Relaxed structures from a DFT study of these cases:
- an O vacancy near the interface of amorphous HfO2 on amorphous In3GaZn2O8
- an O vacancy with added 2 H near the interface of amorphous HfO2 on amorphous In3GaZn2O8

They can include metastable forms and reference structures, such as a clean host or a free molecule. Learned potentials proposed many of the starting structures, and made any amorphous part.

A periodic cell (Ga10H2Hf40In30O159Zn20, charge +3, net moment 1 μB), relaxed in r2SCAN:
261
Lattice="11 0 0 0 11 0 0 0 26.6804" pbc="T T T"
O 4.317 5.736 0.341
In 1.718 9.271 0.284
O 5.077 10.992 0.506
Ga 0.827 4.095 0.747
O 3.459 8.256 0.736
In 9.613 1.841 0.945
O 10.501 5.403 0.901
Zn 5.052 1.873 1.044
O 0.393 7.793 1.135
O 6.961 5.296 1.428
Zn 6.896 7.396 1.429
O 7.43 9.64 1.473
O 8.845 7.335 1.584
In 9.618 9.385 1.804
O 0.54 2.627 1.891
O 0.701 10.216 1.921
In 1.846 0.974 2.038
O 1.915 5.026 2.038
In 4.847 9.497 1.966
In 3.644 6.486 2.133
Zn 7.224 0.405 2.255
In 8.854 5.265 2.305
O 3.54 2.193 2.353
Ga 0.719 6.458 2.41
O 9.236 0.406 2.465
O 6.349 2.238 2.529
Zn 5.894 4.1 2.458
O 9.095 3.201 2.722
O 5.378 7.597 2.765
O 3.143 10.434 2.939
Zn 3 3.771 3.342
O 2.106 7.323 3.314
O 4.567 4.996 3.488
O 5.817 10.678 3.523
Zn 4.345 0.925 3.709
O 10.509 5.859 3.668
In 1.569 9.25 3.709
Zn 7.74 2.401 3.92
In 10.942 3.449 3.922
O 10.282 9.075 3.901
O 0.713 1.317 4.178
O 7.882 5.619 4.21
In 9.996 0.14 4.483
In 5.785 6.554 4.635
In 9.258 7.358 4.673
O 8.04 0.666 4.914
O 1.822 3.796 4.898
O 7.297 8.05 4.941
O 3.585 1.5 5.343
In 6.692 9.926 5.296
O 7.03 3.065 5.619
O 9.747 3.62 5.619
O 3.871 6.87 5.7
Ga 8.051 4.631 5.805
O 1.91 9.226 5.764
In 1.597 1.539 6.097
In 2.608 5.254 6.203
O 6.277 5.438 6.326
O 4.768 9.764 6.278
O 10.771 0.137 6.468
Ga 3.444 8.465 6.465
O 9.916 7.974 6.561
Ga 4.287 0.5 6.704
Zn 5.454 3.552 6.766
In 7.655 1.427 6.883
Zn 0.331 9.241 6.864
O 7.514 10.353 7.202
O 5.603 1.556 7.395
O 8.777 5.359 7.404
O 0.939 5.535 7.384
O 3.769 4.13 7.471
In 10.489 3.982 7.617
O 2.78 0.564 7.75
O 0.839 2.346 7.932
Ga 9.102 7.105 7.908
O 9.049 2.305 8.101
Zn 6.472 5.974 8.122
O 3.058 8.199 8.289
In 10.376 0.614 8.485
O 6.358 4.017 8.742
O 7.496 7.553 8.743
O 0.618 9.791 8.785
Zn 1.216 6.418 9.021
In 7.078 9.688 9.082
In 2.729 10.089 9.219
Zn 5.426 1.246 9.35
Zn 2.184 2.079 9.313
O 10.293 7.036 9.343
In 4.381 4.4 9.485
O 4.912 10.334 9.629
O 7.286 1.062 9.749
O 9.152 9.911 9.744
In 7.976 3.245 9.761
O 10.035 4.219 9.789
O 5.292 6.36 9.783
O 4.054 2.417 9.923
O 2.659 5.505 10.121
Ga 10.691 8.805 10.127
In 3.586 7.435 10.206
O 10.431 1.13 10.488
O 1.381 7.763 10.587
O 2.401 0.438 10.737
Ga 9.717 5.842 10.793
In 6.946 7.046 10.95
O 7.898 5.123 11.086
O 1.677 2.903 11.17
O 6.681 9.128 11.166
In 8.554 0.419 11.253
In 10.615 2.955 11.513
O 8.991 7.435 11.524
Ga 5.124 10.06 11.578
O 3.62 8.904 11.694
Zn 0.806 0.334 11.755
O 8.477 2.594 11.837
In 3.631 1.904 11.933
O 0.04 9.54 11.948
In 2.011 4.758 12.009
O 4.096 4.035 12.223
O 10.827 5.135 12.184
O 5.486 0.848 12.27
In 1.667 8.24 12.64
Zn 8.185 4.25 12.778
O 5.87 6.589 12.791
O 10.876 1.434 13.12
In 9.415 8.718 13.051
O 8.355 10.578 13.142
Ga 4.501 5.487 13.211
O 2.787 6.419 13.26
H 7.75 6.946 13.538
O 2.706 0.971 13.596
O 5.264 9.853 13.703
O 10.945 7.401 13.783
O 1.214 3.86 13.944
Zn 5.839 8.065 14.021
Hf 6.344 0.486 14.243
O 7.85 7.694 14.155
O 9.031 4.661 14.396
Hf 10.996 5.51 14.394
Zn 3.433 10.306 14.375
Zn 9.74 0.46 14.506
Hf 1.263 1.917 14.627
H 9.885 2.848 14.582
O 2.29 8.724 14.639
O 5.221 2.063 15.067
O 4.42 5.324 15.055
O 0.445 0.01 15.408
O 8.047 0.599 15.379
O 10.257 2.557 15.431
Hf 3.11 7.05 15.478
O 4.904 8.003 15.713
Zn 8.33 6.78 15.779
Hf 5.666 3.94 15.922
O 1.494 5.874 15.86
O 2.417 2.38 16.229
O 10.005 5.96 16.236
O 5.795 10.834 16.157
O 3.069 10.725 16.287
O 7.379 2.875 16.411
O 6.973 5.445 16.405
Hf 9.082 3.981 16.567
Hf 1.306 9.765 16.738
Hf 4.271 1.212 16.883
O 7.599 8.027 17.062
Hf 5.765 9.025 17.248
Hf 7.757 0.988 17.329
O 2.434 7.888 17.279
O 4.558 3.496 17.4
O 10.745 8.321 17.376
O 0.078 4.104 17.558
Hf 0.623 6.443 17.689
O 9.439 10.752 17.677
Hf 1.965 3.355 17.914
O 9.227 2.196 18.155
O 5.899 1.339 18.3
O 8.592 4.773 18.284
Hf 6.993 6.121 18.411
O 5.276 7.456 18.448
Hf 9.008 8.876 18.387
O 4.448 9.987 18.523
O 7.182 10.095 18.525
O 1.253 10.71 18.476
O 3.325 1.895 18.661
O 2.144 5.218 18.704
O 0.868 2.175 19.125
Hf 10.455 0.618 19.255
O 5.937 4.846 19.334
Hf 5.206 3.023 19.517
Hf 10.049 3.733 19.478
O 10.661 5.91 19.493
O 8.299 7.252 19.516
Hf 3.587 8.22 19.471
O 1.482 7.768 19.749
O 9.992 9.546 20.005
Hf 2.473 0.73 20.134
Hf 5.878 10.76 20.079
O 6.816 2.471 20.509
O 4.491 1.099 20.737
O 9.788 1.988 20.68
O 8.693 4.535 20.742
Hf 1.512 5.821 20.669
O 3.611 6.603 20.662
O 2.685 9.768 20.76
O 5.041 9.085 20.909
O 0.598 0.228 21.009
O 0.467 4.03 21.037
O 4.247 3.73 21.158
Hf 9.266 6.382 21.187
Hf 0.676 9.113 21.233
O 7.315 10.686 21.397
O 2.26 1.965 21.741
O 0.085 7.014 21.87
Hf 7.482 3.514 22.028
Hf 0.267 2.166 22.129
O 8.008 7.645 22.109
Hf 4.38 5.537 22.264
O 6.393 5.227 22.389
O 2.237 5.674 22.545
Hf 3.882 9.166 22.649
Hf 4.125 2.19 22.693
Hf 8.188 9.559 22.696
O 1.945 8.592 22.832
O 10.206 9.419 22.802
O 4.17 0.069 23.122
O 8.838 5.389 23.084
O 6.176 2.383 23.247
O 8.915 2.627 23.262
O 4.793 7.397 23.273
O 4.015 4.083 23.636
O 0.576 0.702 23.729
O 0.445 3.284 23.817
Hf 7.24 6.612 23.832
Hf 1.339 6.893 23.866
O 7.254 8.671 24.278
O 8.611 10.945 24.26
O 3.208 1.869 24.578
Hf 9.725 4.221 24.554
Hf 7.508 1.714 24.691
Hf 10.496 10.262 24.718
O 6.121 0.205 24.914
O 10.911 5.929 24.904
O 3.741 9.214 24.861
O 5.732 5.808 25.005
O 2.791 6.319 25.058
O 0.583 8.518 25.25
Hf 4.115 0.139 25.28
Hf 1.168 1.904 25.291
O 8.029 3.53 25.468
O 8.387 6.279 25.503
Hf 3.853 4.313 25.616
Hf 4.469 7.39 25.628
Hf 7.262 9.905 26.093
O 10.837 0.57 26.215
O 10.583 3.129 26.183
O 9.276 9.159 26.212
O 5.303 3.136 26.317
O 2.152 3.529 26.287
Zn 6.749 4.692 26.304
Hf 10.016 7.13 26.362
O 2.375 0.324 26.506
O 7.905 0.98 26.647
O 6.031 8.293 26.566

A periodic cell (Ga10H2Hf40In30O159Zn20, charge +2), relaxed in r2SCAN:
261
Lattice="11 0 0 0 11 0 0 0 26.6804" pbc="T T T"
O 4.333 5.759 0.333
In 1.722 9.266 0.277
O 5.078 0.014 0.513
O 3.476 8.276 0.727
Ga 0.829 4.098 0.751
O 10.493 5.399 0.895
In 9.624 1.842 0.963
Zn 5.064 1.882 1.09
O 0.408 7.788 1.126
O 7 5.309 1.425
Zn 6.899 7.394 1.428
O 7.409 9.671 1.485
O 8.849 7.352 1.569
In 9.604 9.398 1.797
O 0.575 2.622 1.911
O 0.688 10.224 1.904
In 1.87 0.966 1.994
O 1.935 5.067 1.981
In 4.859 9.518 1.969
In 3.654 6.518 2.123
Zn 7.21 0.422 2.305
In 8.88 5.271 2.334
O 3.565 2.166 2.419
Ga 0.732 6.468 2.416
O 9.223 0.414 2.48
O 6.425 2.28 2.503
Zn 5.924 4.125 2.459
O 9.14 3.206 2.76
O 5.386 7.62 2.762
O 3.12 10.419 2.927
Zn 3.022 3.809 3.285
O 2.111 7.352 3.308
O 4.597 5.027 3.468
O 5.77 10.717 3.554
O 10.501 5.924 3.663
In 1.527 9.263 3.705
Zn 4.23 0.869 3.831
O 10.256 9.089 3.89
Zn 7.749 2.443 3.956
In 10.985 3.388 3.982
O 7.889 5.628 4.236
O 0.68 1.275 4.256
In 9.934 0.128 4.509
In 5.769 6.585 4.659
In 9.234 7.379 4.67
O 1.844 3.951 4.775
O 7.995 0.693 4.938
O 7.28 8.1 4.895
In 6.633 9.949 5.327
O 3.471 1.337 5.488
O 9.784 3.647 5.646
O 7.045 3.104 5.661
O 3.829 6.914 5.664
Ga 8.089 4.653 5.849
O 1.851 9.338 5.762
In 1.52 1.137 6.222
In 2.584 5.279 6.188
O 6.315 5.509 6.355
O 4.746 9.706 6.351
O 10.639 0.033 6.516
Ga 3.349 8.47 6.508
O 9.92 7.91 6.557
Zn 5.486 3.595 6.816
Ga 4.241 0.41 6.889
In 7.627 1.449 6.937
Zn 0.314 9.172 6.968
O 7.464 10.373 7.214
O 5.559 1.573 7.384
O 3.808 4.219 7.447
O 8.81 5.288 7.467
O 1.021 5.499 7.499
In 10.569 3.957 7.671
O 2.732 0.302 7.924
O 0.83 2.228 7.928
Ga 9.175 7.02 7.938
O 9.06 2.322 8.1
Zn 6.387 6.051 8.158
O 2.826 8.079 8.241
In 10.287 0.579 8.553
O 7.561 7.536 8.748
O 6.331 4.08 8.793
O 0.472 9.769 8.863
Zn 1.492 6.701 8.978
In 7.021 9.633 9.066
Zn 2.143 1.907 9.317
O 10.427 6.995 9.301
Zn 5.408 1.31 9.361
In 4.306 4.471 9.466
In 2.621 9.758 9.508
O 4.976 10.375 9.591
O 9.026 10.027 9.743
O 7.255 1.272 9.752
O 3.979 2.45 9.848
In 8.004 3.361 9.786
O 10.041 4.21 9.828
O 5.276 6.432 9.807
Ga 10.494 8.778 10.229
O 2.683 5.62 10.272
O 10.393 1.213 10.527
O 1.37 8.033 10.668
O 2.328 0.412 10.77
Ga 9.814 5.867 10.8
In 7.029 7.032 10.959
In 8.493 0.564 11.239
O 1.667 2.933 11.22
O 8.007 5.222 11.195
In 3.806 7.15 11.164
O 6.649 9.054 11.157
O 9.173 7.62 11.333
Ga 5.162 10.098 11.514
In 10.602 3.027 11.624
O 3.578 9.12 11.654
Zn 0.71 0.354 11.761
In 3.575 1.887 11.853
O 8.486 2.681 11.886
In 2.114 4.748 12.136
O 10.794 9.662 12.061
O 4.135 3.983 12.207
O 10.912 5.205 12.199
O 5.461 0.823 12.264
O 5.428 6.644 12.546
In 1.345 8.327 12.737
Zn 7.844 4.173 12.988
O 8.072 10.639 13.017
Ga 5.473 4.837 13.108
In 9.146 8.747 13.094
O 10.939 1.475 13.169
O 2.563 6.592 13.21
O 2.904 1.155 13.723
O 5.273 9.773 13.752
O 10.736 7.474 13.875
O 1.338 3.928 14.012
Zn 5.874 7.923 13.967
O 7.741 7.699 14.106
Hf 6.452 0.301 14.153
Zn 3.43 10.345 14.33
H 4.233 1.851 14.439
O 9.154 4.557 14.392
Hf 10.977 5.557 14.351
O 2.233 8.818 14.627
Zn 9.842 0.715 14.688
Hf 1.249 2.008 14.717
H 3.421 4.523 14.769
O 4.202 5.086 14.943
O 5.093 1.941 14.958
Hf 3.064 7.094 15.319
O 8.151 0.355 15.385
O 0.554 10.982 15.386
Zn 8.315 6.72 15.592
O 10.492 2.438 15.659
O 4.898 7.865 15.671
O 1.504 5.896 15.821
Hf 5.852 3.885 15.855
O 7.462 2.748 16.215
O 10.003 5.924 16.229
O 5.904 10.86 16.201
O 2.535 2.408 16.273
O 6.818 5.504 16.335
O 3.136 10.696 16.287
Hf 9.274 3.833 16.409
Hf 1.345 9.754 16.724
Hf 4.324 1.116 17.007
O 7.626 7.938 17.048
O 2.448 7.882 17.214
Hf 5.804 8.946 17.177
Hf 7.793 0.862 17.303
O 4.797 3.339 17.35
O 10.776 8.297 17.36
O 0.103 4.118 17.596
Hf 0.639 6.432 17.646
O 9.491 10.693 17.673
Hf 1.957 3.324 17.946
O 8.555 4.662 18.138
O 9.205 2.111 18.197
O 5.989 1.284 18.382
Hf 7.054 6.059 18.358
O 5.298 7.472 18.437
Hf 9.034 8.812 18.352
O 4.489 10.011 18.467
O 7.221 10.021 18.497
O 1.287 10.704 18.487
O 3.366 1.919 18.712
O 2.175 5.189 18.7
O 0.872 2.145 19.142
Hf 10.463 0.587 19.258
O 5.918 4.877 19.327
Hf 9.989 3.71 19.434
Hf 3.617 8.214 19.44
Hf 5.268 3.03 19.512
O 10.658 5.912 19.467
O 8.315 7.21 19.497
O 1.506 7.757 19.727
O 10.008 9.501 19.997
Hf 5.909 10.739 20.048
Hf 2.486 0.722 20.15
O 6.846 2.511 20.546
Hf 1.514 5.812 20.637
O 3.622 6.605 20.644
O 9.792 1.981 20.688
O 8.648 4.559 20.674
O 4.523 1.067 20.751
O 2.705 9.758 20.752
O 5.05 9.07 20.882
O 0.608 0.216 21.022
O 0.435 4.035 21.019
O 4.269 3.72 21.154
Hf 9.288 6.373 21.153
Hf 0.693 9.098 21.211
O 7.348 10.671 21.37
O 2.274 1.97 21.745
O 0.104 7.011 21.858
Hf 0.272 2.182 22.113
Hf 7.518 3.543 22.056
O 8.04 7.634 22.102
Hf 4.386 5.528 22.235
O 6.398 5.237 22.397
O 2.245 5.661 22.522
Hf 3.898 9.164 22.629
Hf 4.152 2.186 22.683
Hf 8.213 9.55 22.679
O 1.963 8.588 22.826
O 10.228 9.413 22.8
O 4.187 0.065 23.125
O 8.846 5.347 23.051
O 6.2 2.393 23.258
O 8.945 2.621 23.276
O 4.8 7.397 23.264
O 4.032 4.085 23.635
O 0.587 0.706 23.726
O 0.454 3.292 23.82
Hf 7.255 6.611 23.818
Hf 1.355 6.887 23.841
O 8.624 10.937 24.247
O 7.267 8.671 24.265
O 3.22 1.867 24.575
Hf 9.734 4.233 24.565
Hf 7.537 1.711 24.685
Hf 10.511 10.266 24.707
O 6.136 0.21 24.919
O 10.934 5.931 24.899
O 3.752 9.22 24.857
O 5.758 5.82 25.008
O 2.808 6.32 25.043
O 0.59 8.52 25.244
Hf 4.128 0.143 25.278
Hf 1.174 1.912 25.279
O 8.03 3.535 25.462
O 8.423 6.267 25.468
Hf 3.854 4.326 25.613
Hf 4.487 7.399 25.614
Hf 7.275 9.913 26.092
O 10.851 0.577 26.21
O 10.59 3.128 26.195
O 9.284 9.166 26.217
O 2.16 3.527 26.289
Zn 6.748 4.686 26.309
O 5.287 3.16 26.363
Hf 10.031 7.132 26.361
O 2.387 0.326 26.512
O 7.938 0.98 26.633
O 6.05 8.3 26.56

A periodic cell (Ga10H2Hf40In30O159Zn20, charge +2), relaxed in r2SCAN:
261
Lattice="11 0 0 0 11 0 0 0 26.6804" pbc="T T T"
O 4.346 5.754 0.333
In 1.727 9.255 0.269
O 5.078 0.012 0.513
Ga 0.834 4.088 0.745
O 3.481 8.269 0.73
O 10.502 5.394 0.9
In 9.634 1.832 0.956
Zn 5.067 1.879 1.079
O 0.416 7.784 1.128
O 7.008 5.306 1.422
Zn 6.909 7.39 1.419
O 7.418 9.662 1.48
O 8.858 7.35 1.576
In 9.613 9.399 1.795
O 0.585 2.611 1.91
O 0.697 10.218 1.904
In 1.884 0.955 1.971
O 1.945 5.067 1.966
In 4.869 9.514 1.962
In 3.659 6.519 2.117
Zn 7.213 0.424 2.266
In 8.887 5.27 2.332
O 3.571 2.157 2.412
Zn 5.922 4.126 2.447
Ga 0.737 6.46 2.411
O 9.228 0.414 2.485
O 6.426 2.281 2.494
O 9.146 3.205 2.759
O 5.395 7.617 2.76
O 3.128 10.412 2.928
Zn 3.022 3.804 3.255
O 2.114 7.337 3.322
O 4.597 5.025 3.466
O 5.782 10.72 3.545
O 10.508 5.927 3.664
In 1.538 9.257 3.705
Zn 4.234 0.862 3.827
Zn 7.753 2.42 3.937
O 10.268 9.095 3.893
In 10.979 3.377 3.973
O 7.9 5.639 4.232
O 0.679 1.283 4.275
In 9.945 0.126 4.52
In 5.781 6.59 4.646
O 1.835 3.955 4.739
In 9.243 7.386 4.661
O 8.009 0.696 4.949
O 7.29 8.103 4.915
In 6.641 9.96 5.318
O 3.486 1.333 5.489
O 7.07 3.103 5.638
O 9.808 3.682 5.656
O 3.84 6.931 5.662
Ga 8.109 4.657 5.837
O 1.864 9.347 5.767
In 2.542 5.326 6.105
In 1.534 1.165 6.233
O 6.31 5.498 6.334
O 4.76 9.72 6.367
O 10.659 0.048 6.537
O 9.947 7.919 6.546
Ga 3.363 8.484 6.511
Zn 5.485 3.594 6.714
Ga 4.258 0.426 6.903
In 7.626 1.465 6.948
Zn 0.33 9.189 6.979
O 7.462 10.393 7.209
O 3.759 4.15 7.289
O 5.556 1.609 7.406
O 8.799 5.315 7.469
O 1.051 5.507 7.509
In 10.575 3.976 7.683
O 2.752 0.35 7.948
O 0.848 2.256 7.945
Ga 9.185 7.051 7.928
O 9.068 2.341 8.096
Zn 6.465 6.055 8.132
O 2.837 8.082 8.243
In 10.298 0.597 8.569
O 7.569 7.571 8.728
O 6.317 4.099 8.75
O 0.487 9.766 8.886
Zn 1.486 6.711 8.993
In 7.015 9.674 9.06
In 4.261 4.57 9.228
Zn 2.163 1.962 9.334
O 10.431 7.014 9.298
Zn 5.39 1.396 9.395
In 2.645 9.765 9.502
O 4.978 10.451 9.596
O 7.249 1.313 9.745
O 9.029 10.06 9.738
In 8.003 3.393 9.776
O 10.057 4.215 9.831
O 5.248 6.466 9.751
O 4.011 2.591 9.987
Ga 10.478 8.785 10.229
O 2.705 5.553 10.284
O 10.372 1.248 10.536
O 2.256 0.419 10.728
O 1.414 7.975 10.687
Ga 9.804 5.876 10.79
In 7.007 7.047 10.929
O 7.994 5.239 11.138
In 3.768 7.167 11.132
O 6.66 9.081 11.124
In 8.47 0.599 11.245
O 1.671 2.915 11.283
O 9.152 7.631 11.317
H 4.607 3.749 11.525
Ga 5.182 10.114 11.522
O 3.584 9.157 11.596
In 10.579 3.04 11.682
Zn 0.65 0.337 11.761
In 3.462 1.724 11.894
O 8.461 2.715 11.891
O 10.798 9.624 12.038
In 2.089 4.736 12.171
O 10.901 5.222 12.187
O 5.428 0.868 12.252
O 4.208 3.946 12.389
O 5.425 6.737 12.505
In 1.332 8.286 12.763
Zn 7.785 4.199 12.992
O 8.046 10.653 13.013
In 9.125 8.749 13.084
O 10.892 1.43 13.18
O 2.604 6.55 13.17
Ga 5.524 5.048 13.322
O 5.271 9.813 13.701
O 2.837 1.077 13.758
O 10.705 7.464 13.868
O 1.224 3.883 13.984
Zn 5.875 7.986 13.979
O 7.731 7.691 14.102
Hf 6.435 0.343 14.173
O 9.148 4.526 14.385
Hf 10.939 5.54 14.366
Zn 3.424 10.276 14.365
H 4.217 1.927 14.478
O 2.268 8.721 14.62
Zn 9.83 0.649 14.728
Hf 1.191 1.989 14.739
O 4.44 5.246 14.906
O 5.069 1.979 14.989
Hf 3.141 6.947 15.287
O 8.121 0.338 15.393
O 0.544 10.915 15.388
Zn 8.307 6.731 15.605
O 10.435 2.389 15.679
O 4.886 7.956 15.665
O 1.495 5.879 15.797
Hf 5.739 3.954 15.91
O 7.401 2.756 16.238
O 9.986 5.913 16.232
O 5.871 10.863 16.182
O 2.499 2.329 16.277
O 3.137 10.641 16.302
Hf 9.218 3.817 16.413
O 6.892 5.473 16.386
Hf 1.359 9.689 16.726
Hf 4.282 1.097 17
O 7.626 7.948 17.056
O 2.466 7.816 17.234
Hf 5.798 8.951 17.188
Hf 7.771 0.886 17.309
O 4.653 3.411 17.395
O 10.779 8.274 17.367
O 0.122 4.102 17.574
Hf 0.651 6.404 17.635
O 9.482 10.695 17.664
Hf 1.984 3.313 17.936
O 9.193 2.108 18.201
O 8.588 4.655 18.167
Hf 9.039 8.819 18.345
O 5.954 1.302 18.357
Hf 7.076 6.053 18.376
O 5.304 7.454 18.434
O 4.484 10.001 18.481
O 7.215 10.044 18.501
O 1.286 10.671 18.482
O 3.353 1.878 18.715
O 2.178 5.179 18.705
O 0.874 2.139 19.13
Hf 10.468 0.578 19.243
O 5.946 4.854 19.334
Hf 10.017 3.699 19.424
Hf 3.607 8.19 19.418
Hf 5.248 3.023 19.513
O 10.673 5.889 19.474
O 8.339 7.211 19.502
O 1.503 7.744 19.739
O 10.008 9.502 19.995
Hf 5.907 10.735 20.053
Hf 2.484 0.695 20.151
O 6.834 2.484 20.54
Hf 1.522 5.796 20.637
O 3.629 6.594 20.643
O 9.799 1.967 20.682
O 8.672 4.537 20.687
O 4.52 1.061 20.755
O 2.709 9.736 20.752
O 5.059 9.065 20.883
O 0.61 0.203 21.017
O 0.452 4.017 21.027
O 4.26 3.713 21.154
Hf 9.299 6.357 21.151
Hf 0.694 9.085 21.207
O 7.344 10.665 21.381
O 2.276 1.951 21.747
O 0.107 6.997 21.867
Hf 7.518 3.521 22.038
Hf 0.276 2.168 22.104
O 8.044 7.62 22.1
Hf 4.392 5.52 22.235
O 6.404 5.219 22.392
O 2.254 5.652 22.526
Hf 3.901 9.152 22.617
Hf 4.151 2.174 22.68
Hf 8.213 9.536 22.676
O 1.963 8.579 22.828
O 10.228 9.402 22.8
O 4.192 0.051 23.123
O 8.854 5.343 23.059
O 6.201 2.38 23.259
O 8.941 2.609 23.273
O 4.801 7.386 23.264
O 4.038 4.074 23.636
O 0.591 0.692 23.724
O 0.454 3.277 23.819
Hf 7.265 6.596 23.813
Hf 1.359 6.877 23.838
O 7.272 8.656 24.267
O 8.624 10.924 24.252
O 3.222 1.852 24.572
Hf 9.738 4.221 24.559
Hf 7.538 1.704 24.681
Hf 10.515 10.256 24.702
O 6.14 0.198 24.919
O 10.939 5.919 24.902
O 3.75 9.208 24.859
O 5.763 5.811 25.003
O 2.812 6.311 25.048
O 0.591 8.508 25.244
Hf 4.133 0.13 25.272
Hf 1.178 1.903 25.271
O 8.04 3.522 25.468
O 8.425 6.262 25.477
Hf 3.859 4.323 25.61
Hf 4.493 7.391 25.606
Hf 7.284 9.9 26.083
O 10.854 0.569 26.208
O 10.598 3.123 26.196
O 9.292 9.158 26.218
O 2.169 3.514 26.288
Zn 6.759 4.683 26.304
O 5.295 3.158 26.359
Hf 10.038 7.124 26.359
O 2.391 0.314 26.51
O 7.938 0.97 26.639
O 6.049 8.298 26.561
